Relaxed point defects in KSnPS4 (P21)

Each is one defect in a periodic cell, named by the atoms that it adds and removes. Nearby atoms may have rearranged, and its site needn't be the most stable one. Unless it was free, the lattice is the bulk crystal's, which may come from another functional.

S in place of one K atom (K7P8S33Sn8, charge -1), loosely relaxed in r2SCAN:
56
Lattice="-3.5461 6.8096 -8.4088 -3.5461 -6.8096 -8.4088 -12.6957 0 0.3182" pbc="T T T"
S -8.09 -0.281 -14.537
S -14.257 -0.173 -14.468
P -6.821 -1.854 -14.29
P -13.148 -1.852 -14.158
Sn -6.767 2.026 -12.967
Sn -16.168 -1.182 -12.703
Sn -9.922 -1.247 -12.719
S -10.689 1.33 -12.709
S -16.832 1.451 -12.541
S -6.372 -2.086 -12.271
S -12.788 -2.041 -12.109
Sn -13.467 2.186 -11.959
P -10.211 1.622 -10.675
P -16.583 1.628 -10.436
S -9.125 3.254 -10.396
S -9.088 -3.643 -10.323
S -15.447 -3.531 -10.32
S -15.405 3.28 -10.186
S -9.308 -0.07 -10.049
S -5.716 1.921 -9.979
S -5.671 -4.912 -9.87
S -15.622 -0.027 -9.854
S -12.042 -5.02 -9.693
S -12.05 1.819 -9.728
K -5.695 -1.369 -9.281
K -5.318 5.072 -9.122
K -11.777 -1.795 -8.87
K -11.818 5.164 -8.897
K -8.122 1.758 -7.571
K -8.089 -5.197 -7.499
K -14.268 2.056 -7.39
S -3.939 -3.075 -7.147
S -15.151 -4.45 -6.739
S -7.684 -1.582 -6.718
S -13.983 -0.991 -6.664
S -7.793 5.177 -6.677
S -4.196 3.293 -6.506
S -14.218 5.375 -6.52
S -4.496 -0.051 -6.377
S -10.627 3.35 -6.353
S -10.499 -3.438 -6.35
P -3.073 -1.44 -6.152
S -10.584 -0.139 -6.049
P -9.483 -1.819 -5.775
Sn -6.244 -1.257 -4.359
Sn -12.606 -1.138 -4.313
S -7.088 1.331 -4.298
S -2.756 -1.991 -4.202
S -13.512 1.378 -4.158
S -9.027 -2.054 -3.737
Sn -3.645 2.152 -3.724
Sn -10.014 2.163 -3.526
P -6.722 1.543 -2.262
P -13.041 1.621 -2.134
S -5.748 -0.119 -1.667
S -12.049 -0.028 -1.595

S in place of one K atom (K7P8S33Sn8, charge +2, atomic moments summing to 0.7 μB), loosely relaxed in r2SCAN:
56
Lattice="-3.5461 6.8096 -8.4088 -3.5461 -6.8096 -8.4088 -12.6957 0 0.3182" pbc="T T T"
S -7.741 0.084 -15.176
P -6.601 -1.621 -14.417
P -13.013 -1.845 -13.984
S -14.233 -0.197 -14.03
Sn -9.908 -1.188 -12.646
Sn -16.291 -1.022 -12.567
S -10.805 1.429 -12.633
S -17.025 1.529 -12.601
S -6.372 -1.704 -12.371
S -12.344 -2.146 -12.025
Sn -7.249 2.01 -12.042
Sn -13.507 2.293 -11.899
S -15.477 -3.33 -10.832
P -10.349 1.62 -10.618
P -16.634 1.682 -10.574
S -9.094 -3.448 -10.54
S -9.034 3.155 -10.331
S -5.623 -4.767 -10.095
S -9.446 -0.107 -10.066
S -15.531 3.304 -10.109
S -15.658 -0.021 -10.041
S -5.753 1.846 -9.905
S -11.818 -5.18 -9.684
S -12.045 2.017 -9.577
K -5.347 5.288 -9.37
K -5.556 -1.535 -9.204
K -11.805 -1.926 -8.801
K -11.288 5.236 -8.785
K -8.124 -4.992 -7.537
K -8.134 1.688 -7.503
K -14.581 1.761 -7.376
S -15.764 -5.106 -7.087
S -4.214 -3.477 -6.868
S -7.761 -1.599 -6.678
S -7.855 5.377 -6.719
S -14.061 -1.607 -6.565
S -4.315 3.787 -6.614
S -13.918 5.274 -6.528
S -10.562 -3.448 -6.2
S -4.401 -0.394 -6.246
S -10.488 3.339 -6.133
S -10.693 -0.16 -6.024
P -3.091 -1.894 -5.928
P -9.534 -1.812 -5.682
Sn -6.304 -1.285 -4.368
S -13.623 1.275 -4.377
S -7.023 1.324 -4.395
Sn -12.516 -1.201 -4.277
S -2.858 -2.259 -3.936
Sn -3.68 2.269 -3.81
S -9.147 -1.915 -3.635
Sn -9.833 1.958 -3.632
P -13.051 1.763 -2.463
P -6.583 1.6 -2.37
S -5.308 0.106 -1.899
S -11.887 0.269 -1.794

S in place of one P atom (K8P7S33Sn8, charge +1), relaxed in r2SCAN:
56
Lattice="-3.5461 6.8096 -8.4088 -3.5461 -6.8096 -8.4088 -12.6957 0 0.3182" pbc="T T T"
S -7.886 -0.131 -14.66
S -14.254 -0.122 -14.467
P -6.757 -1.797 -14.347
P -13.11 -1.782 -14.182
Sn -9.831 -1.176 -12.918
S -10.663 1.42 -12.774
Sn -16.168 -1.182 -12.711
S -17.04 1.387 -12.596
S -6.361 -2.001 -12.307
S -12.678 -1.999 -12.154
Sn -7.194 2.122 -12.113
Sn -13.496 2.202 -12.038
P -10.231 1.617 -10.74
P -16.597 1.638 -10.577
S -9.094 -3.562 -10.426
S -9.102 3.284 -10.433
S -15.454 3.293 -10.299
S -15.43 -3.545 -10.241
S -9.164 0.013 -10.179
S -5.67 -4.93 -9.891
S -15.619 0.015 -9.937
S -5.695 1.921 -9.91
S -12.024 -4.941 -9.764
S -12.004 1.822 -9.749
K -5.384 -1.662 -9.16
K -5.357 5.165 -9.068
K -11.58 -1.693 -8.994
K -11.712 5.127 -8.922
K -8.137 -5.103 -7.565
K -8.129 1.751 -7.544
K -14.359 -5.148 -7.418
K -14.399 1.821 -7.41
S -7.773 -1.529 -6.757
S -7.789 5.279 -6.766
S -4.13 -3.407 -6.614
S -14.111 -1.546 -6.574
S -14.113 5.245 -6.581
S -4.218 3.386 -6.534
S -10.55 -3.434 -6.35
S -10.57 3.398 -6.362
S -4.293 -0.177 -6.234
S -10.719 -0.148 -6.081
S -3.181 -1.809 -5.967
P -9.552 -1.793 -5.789
Sn -6.37 -1.228 -4.369
S -7.101 1.363 -4.36
Sn -12.544 -1.135 -4.209
S -13.444 1.411 -4.18
S -2.807 -2.049 -3.944
Sn -3.626 2.239 -3.756
S -9.119 -1.99 -3.746
Sn -9.979 2.248 -3.628
P -6.701 1.598 -2.327
P -13.04 1.628 -2.151
S -5.726 -0.055 -1.738
S -12.056 -0.035 -1.582

K in place of one S atom (K9P8S31Sn8, charge +1), loosely relaxed in r2SCAN:
56
Lattice="-3.5461 6.8096 -8.4088 -3.5461 -6.8096 -8.4088 -12.6957 0 0.3182" pbc="T T T"
K -8.708 0.735 -15.382
S -14.144 -0.117 -14.473
P -12.989 -1.758 -14.263
P -6.708 -1.434 -14.183
S -10.764 1.35 -12.83
Sn -9.876 -1.444 -12.673
Sn -16.137 -1.297 -12.716
S -16.892 1.29 -12.534
S -12.465 -2.016 -12.216
S -6.143 -2.001 -12.201
Sn -7.085 2.138 -12.213
Sn -13.546 2.194 -12.007
S -9.102 -3.565 -10.804
P -10.275 1.555 -10.838
P -16.539 1.515 -10.495
S -9.009 3.125 -10.521
S -9.358 -0.154 -10.242
S -15.495 3.225 -10.181
S -15.282 -3.534 -10.037
S -5.735 1.694 -9.97
S -5.737 -4.685 -9.855
S -11.919 -4.942 -9.842
S -15.55 -0.061 -9.798
S -11.979 1.883 -9.759
K -5.458 4.754 -9.301
K -5.419 -1.553 -9.068
K -11.962 -1.491 -8.922
K -11.685 5.168 -8.93
K -8.635 -4.994 -7.784
K -8.23 1.617 -7.633
K -13.875 -4.949 -7.284
K -14.544 1.956 -7.259
S -7.706 5.2 -6.894
S -3.895 -3.36 -6.812
S -7.918 -1.704 -6.825
S -14.009 5.299 -6.508
S -14.005 -1.221 -6.424
S -4.268 3.737 -6.402
S -10.514 3.412 -6.314
S -10.805 -3.377 -6.226
S -4.388 -0.148 -6.229
P -3.141 -1.726 -5.964
S -10.717 -0.104 -5.98
P -9.636 -1.814 -5.73
Sn -6.309 -1.304 -4.543
S -7.247 1.24 -4.536
Sn -12.573 -1.14 -4.203
S -2.846 -2.079 -3.931
S -13.188 1.439 -3.905
Sn -3.444 2.288 -3.912
S -9.139 -2.04 -3.723
Sn -10.052 2.234 -3.634
P -6.714 1.543 -2.567
S -5.659 -0.049 -1.952
P -12.999 1.693 -1.831
S -12.273 0.072 -0.914

K in place of one S atom (K9P8S31Sn8, charge +3), loosely relaxed in r2SCAN:
56
Lattice="-3.5461 6.8096 -8.4088 -3.5461 -6.8096 -8.4088 -12.6957 0 0.3182" pbc="T T T"
S -7.878 -0.126 -14.641
S -14.236 -0.132 -14.379
P -6.755 -1.795 -14.338
P -13.087 -1.798 -14.101
Sn -9.79 -1.276 -12.971
S -10.744 1.277 -12.849
Sn -16.174 -1.24 -12.708
S -17.018 1.347 -12.66
S -6.369 -2.051 -12.32
Sn -7.159 2.136 -12.2
S -12.631 -1.977 -12.077
Sn -13.484 1.827 -12.006
P -10.197 1.593 -10.878
P -16.57 1.75 -10.678
S -9.214 3.388 -10.721
S -15.43 3.435 -10.551
S -8.995 -3.704 -10.516
S -8.842 0.176 -10.39
S -15.393 -3.579 -10.086
S -5.687 -4.94 -9.953
S -15.442 0.195 -10.023
S -5.615 1.948 -9.954
S -11.943 -4.94 -9.692
S -11.866 1.56 -9.715
K -5.568 -1.47 -9.207
K -5.495 5.205 -9.115
K -10.884 -1.709 -8.962
K -11.659 5.116 -8.794
K -14.556 -1.749 -7.577
K -8.098 1.835 -7.563
K -14.348 2.236 -7.625
K -8.124 -5.064 -7.538
K -14.624 -5.417 -7.408
S -7.807 5.228 -6.757
S -7.774 -1.611 -6.653
S -4.475 -3.314 -6.551
S -4.224 3.404 -6.559
S -14.089 5.246 -6.557
S -4.087 0.015 -6.503
S -10.586 3.388 -6.247
S -10.615 -3.414 -6.118
S -10.594 -0.106 -5.746
P -9.514 -1.823 -5.612
P -4.246 -1.663 -5.465
S -7.179 1.288 -4.394
Sn -6.545 -1.242 -4.183
Sn -12.678 -1.024 -4.169
S -13.362 1.639 -4.24
Sn -3.553 2.148 -3.959
S -2.939 -1.925 -3.936
S -8.856 -2.126 -3.617
Sn -9.952 2.285 -3.571
P -6.706 1.551 -2.368
P -13.08 1.698 -2.196
S -5.759 -0.194 -1.875
S -12.123 -0.08 -1.783

K in place of one S atom (K9P8S31Sn8, charge -1), loosely relaxed in r2SCAN:
56
Lattice="-3.5461 6.8096 -8.4088 -3.5461 -6.8096 -8.4088 -12.6957 0 0.3182" pbc="T T T"
S -14.304 -0.133 -14.475
S -7.914 -0.183 -14.45
P -6.741 -1.844 -14.298
P -13.158 -1.788 -14.157
Sn -9.893 -1.319 -12.845
S -10.702 1.294 -12.713
Sn -16.209 -1.213 -12.626
S -17.199 1.3 -12.501
S -6.237 -2.263 -12.35
S -12.73 -1.853 -12.111
Sn -13.559 2.03 -12.105
Sn -7.361 2.389 -12.077
P -16.324 -4.709 -10.671
P -10.265 1.472 -10.679
S -8.95 -3.622 -10.514
P -16.735 1.702 -10.507
S -15.516 3.326 -10.453
S -8.94 0.012 -10.262
S -9.386 3.255 -10.298
S -5.488 -4.89 -10.038
S -15.779 0.06 -9.846
S -5.746 2.088 -9.793
S -12.027 1.318 -9.664
S -11.891 -4.905 -9.603
S -15.044 -3.396 -9.564
K -5.201 5.338 -9.193
K -5.508 -1.765 -9.09
K -10.858 -1.915 -8.918
K -11.708 5.326 -8.939
K -13.773 -0.978 -7.689
K -14.207 2.522 -7.733
K -7.934 -5.07 -7.615
K -8.142 1.737 -7.431
K -14.839 -5.231 -7.132
S -7.88 -1.614 -6.695
S -4.149 3.391 -6.667
S -7.818 5.232 -6.734
S -14.1 5.408 -6.525
S -4.554 -3.476 -6.28
S -4.562 -0.22 -6.349
S -10.633 3.404 -6.319
S -10.538 -3.589 -6.228
P -3.298 -1.855 -5.955
S -10.719 -0.242 -5.882
P -9.586 -1.913 -5.608
S -13.862 1.051 -5.131
Sn -6.201 -1.215 -4.508
Sn -12.765 -0.996 -4.152
S -7.243 1.328 -4.247
Sn -3.256 1.795 -4.12
S -3.107 -1.87 -3.801
S -9.111 -2.22 -3.626
Sn -9.957 2.361 -3.264
P -6.596 1.585 -2.287
S -11.9 0.179 -1.924
S -5.636 -0.063 -1.665

K in place of one S atom (K9P8S31Sn8, charge +2, atomic moments summing to 0.6 μB), loosely relaxed in r2SCAN:
56
Lattice="-3.5461 6.8096 -8.4088 -3.5461 -6.8096 -8.4088 -12.6957 0 0.3182" pbc="T T T"
K -8.709 0.661 -15.341
S -14.161 -0.121 -14.411
P -6.577 -1.701 -14.269
P -13.003 -1.779 -14.249
S -10.807 1.353 -12.809
Sn -9.913 -1.391 -12.597
Sn -16.04 -1.213 -12.631
S -16.882 1.334 -12.574
S -6.228 -1.933 -12.268
S -12.469 -2.032 -12.193
Sn -7.096 2.126 -12.195
Sn -13.559 2.238 -12.01
P -10.306 1.564 -10.822
S -9.144 -3.534 -10.742
P -16.54 1.547 -10.531
S -9.009 3.109 -10.519
S -9.409 -0.169 -10.218
S -15.508 3.246 -10.159
S -15.286 -3.52 -10.109
S -5.727 1.693 -9.988
S -15.541 -0.065 -9.896
S -11.918 -5.043 -9.84
S -5.744 -4.617 -9.823
S -11.992 1.916 -9.742
K -5.516 4.783 -9.337
K -5.396 -1.49 -9.009
K -11.536 5.173 -8.958
K -11.961 -1.528 -8.895
K -8.66 -5.003 -7.762
K -8.244 1.612 -7.629
K -13.912 -4.792 -7.332
K -14.464 1.865 -7.312
S -7.777 5.242 -6.93
S -3.973 -3.347 -6.802
S -7.917 -1.704 -6.835
S -4.233 3.658 -6.525
S -13.99 5.393 -6.55
S -13.994 -1.303 -6.428
S -10.533 3.397 -6.297
S -10.811 -3.36 -6.202
S -4.324 -0.126 -6.133
S -10.718 -0.096 -5.993
P -3.13 -1.757 -5.94
P -9.627 -1.797 -5.734
Sn -6.306 -1.31 -4.548
S -7.248 1.253 -4.538
Sn -12.549 -1.164 -4.205
S -2.8 -2.152 -3.923
S -13.281 1.408 -3.905
Sn -3.483 2.252 -3.774
S -9.137 -2.008 -3.721
Sn -10.026 2.164 -3.658
P -6.706 1.545 -2.575
S -5.546 0.001 -2.017
P -13.021 1.714 -1.85
S -12.303 0.097 -0.919

K in place of one Sn atom (K9P8S32Sn7, charge -1), loosely relaxed in r2SCAN:
56
Lattice="-3.5461 6.8096 -8.4088 -3.5461 -6.8096 -8.4088 -12.6957 0 0.3182" pbc="T T T"
S -7.927 -0.13 -14.693
S -14.232 -0.184 -14.506
P -6.753 -1.757 -14.355
P -13.07 -1.829 -14.216
Sn -9.868 -1.164 -12.838
Sn -16.117 -1.174 -12.711
S -10.675 1.402 -12.722
S -16.937 1.35 -12.567
S -6.381 -1.954 -12.315
K -7.303 1.918 -12.307
S -12.652 -2.046 -12.181
Sn -13.579 2.228 -12.039
P -10.319 1.649 -10.66
S -9.119 -3.546 -10.467
P -16.53 1.533 -10.515
S -15.458 3.26 -10.276
S -9.309 3.326 -10.292
S -15.381 -3.558 -10.159
S -15.364 -0.05 -10.06
S -9.299 -0.004 -10.114
S -5.694 -4.857 -9.913
S -5.52 1.625 -9.755
S -12.162 1.737 -9.759
S -12.041 -4.942 -9.744
K -5.375 4.952 -9.175
K -5.188 -1.621 -9.146
K -11.747 5.076 -8.974
K -11.768 -1.656 -8.941
K -8.079 -5.055 -7.56
K -8.047 1.68 -7.606
K -14.45 1.765 -7.416
K -14.482 -5.08 -7.333
S -7.73 -1.57 -6.769
S -7.739 5.281 -6.762
S -4.15 -3.289 -6.563
S -14.094 -1.388 -6.621
S -14.11 5.319 -6.586
S -4.155 3.389 -6.532
S -10.543 -3.397 -6.432
S -10.491 3.336 -6.4
S -4.389 -0.04 -6.311
S -10.636 -0.108 -6.109
P -3.186 -1.65 -5.937
P -9.538 -1.78 -5.803
Sn -6.228 -1.208 -4.515
Sn -12.744 -1.122 -4.299
S -7.157 1.359 -4.342
S -13.381 1.52 -4.158
S -2.721 -1.734 -3.947
S -9.111 -2.014 -3.776
Sn -3.597 2.229 -3.816
Sn -9.965 2.186 -3.629
P -6.71 1.6 -2.314
P -13.036 1.655 -2.098
S -5.723 -0.017 -1.684
S -12.129 -0.026 -1.503

P in place of one S atom (K8P9S31Sn8, charge -1), loosely relaxed in r2SCAN:
56
Lattice="-3.5461 6.8096 -8.4088 -3.5461 -6.8096 -8.4088 -12.6957 0 0.3182" pbc="T T T"
S -7.885 -0.166 -14.671
S -14.223 -0.15 -14.496
P -6.725 -1.804 -14.371
P -13.068 -1.797 -14.192
Sn -9.796 -1.158 -12.844
Sn -16.15 -1.164 -12.729
S -10.657 1.385 -12.737
S -16.956 1.402 -12.593
S -6.318 -2.04 -12.342
S -12.666 -2.036 -12.162
Sn -7.138 2.418 -12.2
Sn -13.52 2.278 -12.066
P -10.256 1.607 -10.698
P -16.578 1.599 -10.548
S -9.112 -3.533 -10.418
S -9.106 3.252 -10.375
S -15.446 -3.562 -10.257
S -15.447 3.266 -10.241
S -9.319 -0.055 -10.09
S -15.568 -0.032 -9.967
S -5.71 -4.918 -9.915
S -5.667 1.814 -9.903
S -12.054 -4.949 -9.75
S -12.051 1.893 -9.754
K -5.363 -1.669 -9.153
K -5.376 5.067 -9.076
K -11.682 5.124 -8.971
K -11.742 -1.695 -8.894
K -8.048 -5.05 -7.55
K -8.087 1.624 -7.549
K -14.518 -5.072 -7.369
K -14.388 1.684 -7.404
S -7.699 -1.583 -6.739
S -7.732 5.294 -6.737
S -4.246 -3.384 -6.564
S -14.121 -1.535 -6.629
S -4.123 3.348 -6.571
S -14.082 5.298 -6.606
S -10.499 -3.416 -6.383
S -4.384 -0.094 -6.389
S -10.495 3.373 -6.4
S -10.619 -0.116 -6.109
P -3.227 -1.744 -5.96
P -9.519 -1.76 -5.787
Sn -6.138 -1.157 -4.511
S -7.118 1.406 -4.333
Sn -12.914 -1.31 -4.173
S -13.483 1.392 -4.177
P -2.829 -1.832 -3.86
S -9.094 -2.009 -3.751
Sn -3.605 2.175 -3.811
Sn -9.961 2.179 -3.658
P -6.705 1.624 -2.297
P -13.069 1.616 -2.148
S -5.707 0.004 -1.679
S -12.115 -0.036 -1.534

Sn in place of one S atom (K8P8S31Sn9, charge -2), loosely relaxed in r2SCAN:
56
Lattice="-3.5461 6.8096 -8.4088 -3.5461 -6.8096 -8.4088 -12.6957 0 0.3182" pbc="T T T"
S -14.187 -0.146 -14.595
S -7.808 -0.205 -14.541
P -6.642 -1.863 -14.294
P -13.027 -1.766 -14.253
Sn -9.765 -1.212 -12.812
Sn -16.179 -1.226 -12.702
S -10.683 1.327 -12.736
S -17.022 1.345 -12.607
S -6.115 -2.124 -12.331
S -12.682 -1.983 -12.202
Sn -13.593 2.289 -12.131
Sn -7.237 2.501 -12.099
P -10.324 1.581 -10.7
P -16.647 1.555 -10.574
S -9.197 3.256 -10.396
S -9.121 -3.489 -10.283
S -15.513 3.237 -10.307
S -15.448 -3.537 -10.186
S -9.342 -0.041 -10.057
S -15.638 -0.06 -9.959
S -5.634 -5.065 -9.859
S -5.717 1.773 -9.895
S -12.13 -4.854 -9.762
S -12.132 1.849 -9.781
K -5.483 -1.746 -9.223
K -11.733 5.113 -8.999
K -11.75 -1.674 -8.905
K -5.112 5.04 -8.915
K -8.085 -5.032 -7.512
K -8.006 1.572 -7.54
K -14.388 1.683 -7.454
K -14.505 -5.05 -7.324
S -7.711 -1.674 -6.75
S -4.269 -3.363 -6.669
S -14.155 -1.475 -6.718
S -7.653 5.322 -6.738
S -4.528 -0.059 -6.648
S -14.043 5.288 -6.613
S -4.042 3.299 -6.506
S -10.4 3.379 -6.482
S -10.582 -3.391 -6.39
S -10.545 -0.07 -6.169
P -3.31 -1.66 -6.11
P -9.533 -1.76 -5.816
Sn -6.092 -1.064 -4.517
S -7.11 1.548 -4.291
Sn -12.889 -1.294 -4.182
S -13.427 1.475 -4.161
S -9.121 -2.029 -3.77
Sn -3.461 1.644 -3.751
Sn -9.904 2.231 -3.7
Sn -3.023 -1.465 -3.577
P -6.732 1.728 -2.233
P -12.983 1.611 -2.119
S -11.954 -0.032 -1.608
S -5.794 0.056 -1.644

Sn in place of one S atom (K8P8S31Sn9, charge -1, atomic moments summing to 0.5 μB), loosely relaxed in r2SCAN:
56
Lattice="-3.5461 6.8096 -8.4088 -3.5461 -6.8096 -8.4088 -12.6957 0 0.3182" pbc="T T T"
S -14.198 -0.167 -14.563
S -7.805 -0.194 -14.535
P -6.662 -1.856 -14.276
P -13.031 -1.795 -14.232
Sn -9.777 -1.218 -12.811
Sn -16.115 -1.198 -12.711
S -10.679 1.316 -12.717
S -17.028 1.328 -12.62
S -6.182 -2.134 -12.289
S -12.663 -1.988 -12.183
Sn -13.579 2.209 -12.073
Sn -7.276 2.475 -12.073
P -10.317 1.55 -10.678
P -16.64 1.568 -10.594
S -9.008 -3.596 -10.422
S -9.199 3.227 -10.356
S -15.503 3.245 -10.327
S -15.365 -3.516 -10.174
S -9.36 -0.084 -10.034
S -15.623 -0.048 -9.982
S -5.589 -4.978 -9.883
S -5.703 1.798 -9.907
S -12.025 -4.874 -9.752
S -12.128 1.829 -9.76
K -5.464 -1.705 -9.232
K -11.749 5.094 -8.97
K -11.801 -1.685 -8.898
K -5.068 5.04 -8.912
K -8.012 1.67 -7.567
K -8.057 -5.08 -7.534
K -14.442 1.733 -7.473
K -14.495 -5.081 -7.32
S -7.804 -1.553 -6.766
S -4.263 -3.358 -6.705
S -14.173 -1.407 -6.721
S -7.67 5.287 -6.738
S -4.58 -0.068 -6.635
S -14.064 5.237 -6.592
S -10.56 -3.442 -6.399
S -4.098 3.302 -6.449
S -10.432 3.361 -6.433
P -3.331 -1.654 -6.13
S -10.69 -0.133 -6.051
P -9.589 -1.806 -5.764
Sn -6.19 -1.098 -4.654
Sn -12.848 -1.109 -4.293
S -7.092 1.42 -4.316
S -13.332 1.564 -4.193
S -9.109 -2.083 -3.757
Sn -3.484 1.987 -3.768
Sn -2.992 -1.498 -3.593
Sn -9.929 2.241 -3.629
P -6.674 1.609 -2.267
P -12.948 1.657 -2.133
S -11.943 -0.005 -1.633
S -5.77 -0.041 -1.614

Sn in place of one S atom (K8P8S31Sn9, charge -3, atomic moments summing to 0.5 μB), loosely relaxed in r2SCAN:
56
Lattice="-3.5461 6.8096 -8.4088 -3.5461 -6.8096 -8.4088 -12.6957 0 0.3182" pbc="T T T"
S -14.124 -0.11 -14.656
S -7.853 -0.153 -14.603
P -6.655 -1.785 -14.302
P -13.024 -1.747 -14.255
Sn -9.762 -1.221 -12.838
Sn -16.241 -1.187 -12.685
S -10.717 1.311 -12.711
S -17.01 1.436 -12.604
S -6.095 -1.9 -12.34
S -12.697 -1.964 -12.207
Sn -13.624 2.316 -12.123
Sn -7.297 2.376 -12.127
P -10.357 1.595 -10.677
P -16.666 1.578 -10.56
S -9.214 3.266 -10.421
S -15.517 -3.539 -10.241
S -9.297 -3.331 -10.172
S -15.508 3.229 -10.235
S -15.7 -0.072 -9.966
S -9.376 -0.01 -10.011
S -5.74 1.792 -9.89
S -12.162 1.887 -9.757
S -5.547 -5.223 -9.711
S -12.158 -5.025 -9.735
K -5.508 -1.888 -9.237
K -11.637 5.163 -9.054
K -11.795 -1.708 -8.933
K -5.049 5.085 -8.913
K -8.061 -4.974 -7.472
K -7.994 1.557 -7.521
K -14.469 -5.032 -7.381
K -14.443 1.689 -7.381
S -7.729 -1.695 -6.8
S -14.114 -1.501 -6.765
S -4.466 -0.113 -6.769
S -4.202 -3.425 -6.681
S -7.629 5.299 -6.732
S -14.06 5.339 -6.642
S -10.394 3.395 -6.491
S -10.609 -3.388 -6.382
S -4.069 3.367 -6.436
P -3.268 -1.695 -6.17
S -10.542 -0.073 -6.186
P -9.513 -1.768 -5.84
Sn -5.915 -0.896 -4.459
S -7.147 1.668 -4.279
Sn -12.779 -1.246 -4.229
S -13.462 1.39 -4.168
S -9.17 -2.027 -3.776
Sn -9.917 2.197 -3.728
Sn -2.89 -1.683 -3.609
Sn -3.657 1.182 -3.571
P -6.762 1.836 -2.217
P -13 1.556 -2.115
S -11.859 -0.04 -1.66
S -5.655 0.199 -1.669

Sn in place of one K atom (K7P8S32Sn9, charge +1), relaxed in r2SCAN:
56
Lattice="-3.5461 6.8096 -8.4088 -3.5461 -6.8096 -8.4088 -12.6957 0 0.3182" pbc="T T T"
S -7.791 -0.029 -14.877
P -6.737 -1.751 -14.471
S -14.183 -0.128 -14.35
P -13.048 -1.798 -14.124
Sn -9.938 -1.211 -12.682
Sn -16.161 -1.122 -12.676
S -10.745 1.4 -12.71
S -16.991 1.435 -12.629
S -6.405 -1.893 -12.432
Sn -7.203 2.144 -12.187
S -12.513 -2.033 -12.094
Sn -13.553 2.265 -11.961
P -10.316 1.603 -10.688
S -9.085 -3.511 -10.581
P -16.629 1.615 -10.58
S -9.06 3.177 -10.381
S -15.534 3.274 -10.198
S -15.318 -3.489 -10.117
S -9.414 -0.11 -10.115
S -15.624 -0.034 -10.013
S -5.694 -4.718 -9.92
S -5.752 1.794 -9.949
S -11.89 -5.052 -9.698
S -12.047 1.954 -9.67
K -5.532 5.077 -9.199
K -5.434 -1.557 -9.111
K -11.449 5.172 -8.895
K -11.814 -1.822 -8.834
K -8.178 -5.068 -7.538
K -8.188 1.689 -7.528
K -14.468 1.73 -7.399
Sn -14.918 -5.583 -7.321
S -7.773 5.223 -6.751
S -4.082 -3.466 -6.742
S -7.792 -1.579 -6.73
S -4.218 3.467 -6.656
S -14.07 5.312 -6.693
S -14.034 -1.42 -6.515
S -10.598 -3.417 -6.253
S -4.351 -0.221 -6.24
S -10.566 3.381 -6.195
P -3.155 -1.841 -5.978
S -10.693 -0.135 -6.02
P -9.549 -1.802 -5.709
Sn -6.258 -1.246 -4.47
S -7.125 1.314 -4.391
Sn -12.565 -1.166 -4.326
S -13.285 1.456 -4.067
S -2.824 -2.119 -3.952
Sn -3.582 2.297 -3.816
S -9.126 -1.978 -3.678
Sn -9.908 2.169 -3.549
P -6.636 1.579 -2.384
P -13.011 1.759 -2.043
S -5.496 0.017 -1.838
S -12.14 0.091 -1.251

Sn in place of one P atom (K8P7S32Sn9, charge -1), loosely relaxed in r2SCAN:
56
Lattice="-3.5461 6.8096 -8.4088 -3.5461 -6.8096 -8.4088 -12.6957 0 0.3182" pbc="T T T"
S -7.881 -0.17 -14.622
S -14.212 -0.155 -14.518
P -6.698 -1.791 -14.342
P -13.068 -1.802 -14.199
Sn -9.798 -1.17 -12.843
Sn -16.139 -1.166 -12.712
S -10.675 1.362 -12.73
S -16.975 1.378 -12.585
S -6.279 -2.037 -12.316
Sn -7.193 2.299 -12.252
S -12.691 -2.013 -12.157
Sn -13.551 2.228 -12.011
P -10.248 1.618 -10.703
P -16.599 1.576 -10.533
S -9.12 -3.519 -10.411
S -9.124 3.282 -10.437
S -15.521 -3.536 -10.268
S -15.453 3.235 -10.233
S -9.256 -0.009 -10.084
S -15.583 -0.065 -9.973
S -5.735 -5.001 -9.945
S -5.671 1.784 -9.885
S -12.069 -4.927 -9.701
S -12.042 1.875 -9.743
K -5.421 -1.704 -9.137
K -5.313 5.085 -9.077
K -11.643 -1.703 -8.975
K -11.68 5.122 -8.961
K -7.995 -5.03 -7.525
K -7.991 1.702 -7.549
K -14.538 -5.04 -7.379
K -14.393 1.726 -7.437
S -7.758 -1.573 -6.755
S -13.83 -1.397 -6.748
S -7.72 5.281 -6.73
S -14.076 5.33 -6.597
S -4.448 -3.65 -6.542
S -4.099 3.358 -6.531
S -10.535 -3.436 -6.38
S -4.669 0.12 -6.387
S -10.481 3.36 -6.404
S -10.607 -0.12 -6.064
Sn -3.228 -1.722 -6.026
P -9.536 -1.81 -5.769
Sn -6.264 -1.077 -4.578
Sn -12.597 -1.212 -4.391
S -7.195 1.458 -4.296
S -13.488 1.352 -4.189
Sn -3.644 2.201 -3.841
S -9.125 -2.043 -3.74
S -2.66 -2.043 -3.695
Sn -9.99 2.221 -3.592
P -6.73 1.643 -2.265
P -13.078 1.586 -2.146
S -5.722 0.026 -1.673
S -12.05 -0.005 -1.512
